Relaxed surfaces of PbCuF6 (P-1)

Miller indices refer to the conventional cell with roughly a = 5.1 Å, b = 5.1 Å, c = 5.5 Å, alpha = 63.6°, beta = 89.7°, gamma = 62.0°. A slab's termination, or an adsorbate's site, needn't be the most stable one. Unless it was free, the lattice is the bulk crystal's, which may come from another functional.

A (10-1) slab (3 Cu, 18 F and 3 Pb atoms, net moment 3 μB), relaxed in r2SCAN+rVV10:
24
Lattice="4.9765 0 0 -0.2632 5.7602 0 0 0 25.6329" pbc="T T F"
F 2.721 2.838 7.107
F 1.061 0.7 8.317
F 0.303 3.75 8.526
Pb 2.017 2.522 8.925
Cu 4.397 5.385 9.025
F 3.69 1.241 9.378
F 2.935 4.342 9.604
F 1.388 2.225 10.83
F 0.373 5.183 10.944
F 3.708 3.077 12.198
F 3.217 0.353 12.338
Cu 2.272 2.024 12.816
Pb 4.628 4.904 12.816
F 1.326 3.694 13.295
F 0.835 0.97 13.434
F 3.907 4.624 14.689
F 3.155 1.822 14.803
F 1.345 5.466 16.028
F 0.853 2.806 16.255
Cu -0.117 4.422 16.607
Pb 2.526 1.525 16.707
F 4.24 0.297 17.107
F 3.482 3.347 17.316
F 1.822 1.209 18.525

A (10-1) slab with CuF4Pb beyond the crystal's formula (6 Cu, 34 F and 6 Pb atoms, net moment 4.2 μB), relaxed in r2SCAN+rVV10:
46
Lattice="7.4427 0 0 1.1399 7.7029 0 0 0 25.6329" pbc="T T F"
F 5.159 7.425 7.056
F 5.66 3.346 8.319
F 2.512 7.255 8.294
F 7.565 6 8.443
F 3.214 2.124 8.51
Pb 3.379 0.01 8.909
Cu 4.014 3.828 9.006
Cu 8.254 7.643 9.029
Pb 7.623 3.908 9.26
F 4.732 5.599 9.316
F 0.306 1.663 9.352
F 2.34 4.432 9.464
F 5.364 0.438 9.579
F 2.676 0.282 10.788
F 1.077 6.659 10.95
F 4.305 2.975 10.957
F 6.771 4.211 11.228
F 1.621 3.086 12.021
F 6.572 1.479 12.155
F 5.864 6.757 12.238
F 3.504 5.434 12.336
Pb 3.575 3.375 12.816
Cu 7.296 3.375 12.816
Cu 4.144 7.226 12.816
Pb 7.866 7.226 12.816
F 3.645 1.315 13.297
F 2.425 7.695 13.395
F 8.02 5.271 13.478
F 5.528 3.664 13.612
F 0.378 2.539 14.405
F 6.073 0.091 14.683
F 2.844 3.775 14.675
F 4.473 6.468 14.844
F 1.785 6.312 16.054
F 4.809 2.318 16.169
F 2.418 1.15 16.317
F 6.843 5.087 16.281
Pb 6.969 2.842 16.373
Cu 3.135 2.922 16.627
Cu 7.478 6.809 16.604
Pb 3.77 6.739 16.724
F 3.935 4.626 17.123
F 7.026 0.75 17.19
F 1.489 3.403 17.314
F 5.777 7.197 17.338
F 3.13 7.028 18.577

A (10-1) slab with F2 beyond the crystal's formula (6 Cu, 38 F and 6 Pb atoms, net moment 8 μB), relaxed in r2SCAN+rVV10:
50
Lattice="7.4427 0 0 1.1399 7.7029 0 0 0 25.6329" pbc="T T F"
F 0.612 3.31 7.125
F 5.161 7.284 7.216
F 3.258 4.514 7.537
F 2.386 7.283 8.391
F 5.504 3.391 8.496
F 7.451 5.899 8.572
F 3.103 2.038 8.686
Pb 7.563 3.797 8.962
Pb 4.391 7.609 8.999
Cu 3.77 3.818 9.101
Cu 8.105 7.64 9.068
F 7.58 1.7 9.482
F 5.23 0.355 9.698
F 4.447 5.545 9.663
F 2.053 4.17 9.841
F 2.628 0.259 10.925
F 4.251 3.051 10.877
F 6.949 4.146 10.876
F 1.129 6.788 10.973
F 5.855 6.73 12.235
F 6.582 1.574 12.321
F 1.586 2.857 12.287
F 3.343 5.384 12.396
Pb 3.575 3.375 12.816
Cu 7.296 3.375 12.816
Cu 4.144 7.226 12.816
Pb 7.866 7.226 12.816
F 3.806 1.366 13.236
F 5.563 3.893 13.346
F 8.009 5.176 13.312
F 1.294 0.019 13.398
F 4.521 6.491 14.708
F 7.16 7.664 14.66
F 7.643 2.604 14.757
F 2.898 3.699 14.756
F 5.097 2.58 15.792
F 1.919 6.395 15.935
F 2.702 1.205 15.97
F 7.012 5.05 16.151
Cu 3.379 2.932 16.532
Pb 3.898 6.844 16.634
Cu 7.627 6.813 16.565
Pb 7.029 2.953 16.671
F 4.046 4.712 16.947
F 7.141 0.851 17.061
F 1.645 3.359 17.137
F 5.903 7.169 17.242
F 3.891 2.236 18.096
F 3.128 7.168 18.417
F 6.537 3.44 18.508

A (10-1) slab with F16Pb4 beyond the crystal's formula (4 Cu, 40 F and 8 Pb atoms, net moment 4 μB), relaxed in r2SCAN+rVV10:
52
Lattice="7.4427 0 0 1.1399 7.7029 0 0 0 29.3032" pbc="T T F"
F 2.469 7.55 7.723
F 6.019 2.716 8.178
F 3.859 1.131 9.023
Pb 3.27 7.617 9.53
F 4.261 5.889 9.607
F 0.564 1.376 9.887
Pb 5.814 1.856 9.931
F 6.885 7.54 10.372
F 6.775 3.557 10.871
F 1.772 6.592 10.87
F 4.226 2.811 11.006
F 2.903 0.421 11.41
F 6.342 1.418 12.173
F 1.671 2.836 12.152
F 3.44 5.278 12.446
Pb 7.892 7.063 12.483
F 5.864 6.531 12.568
Cu 7.318 3.286 12.682
Pb 3.546 3.335 12.986
F 8.181 5.142 13.105
Cu 4.125 7.213 13.073
F 1.148 0.027 13.325
F 5.585 3.736 13.386
F 3.783 1.435 13.665
F 7.753 2.65 14.429
F 7.349 7.668 14.481
F 4.303 6.546 14.822
F 2.759 3.861 14.874
F 6.729 5.076 15.639
F 4.927 2.775 15.917
F 1.922 6.484 15.978
F 2.331 1.37 16.198
Cu 7.527 7.002 16.23
Pb 6.967 3.177 16.318
Cu 3.194 3.226 16.621
F 5.788 7.683 16.735
Pb 3.76 7.152 16.82
F 7.072 1.234 16.858
F 4.17 5.094 17.13
F 1.399 3.676 17.151
F 7.609 6.09 17.893
F 6.287 3.7 18.298
F 3.737 2.954 18.432
F 2.437 7.622 18.434
F 4.767 6.674 18.932
Pb 4.698 4.655 19.372
F 2.505 5.136 19.416
F 6.251 0.623 19.696
Pb 8.382 6.598 19.773
F 6.653 5.381 20.28
F 4.493 3.795 21.126
F 1.741 6.665 21.581
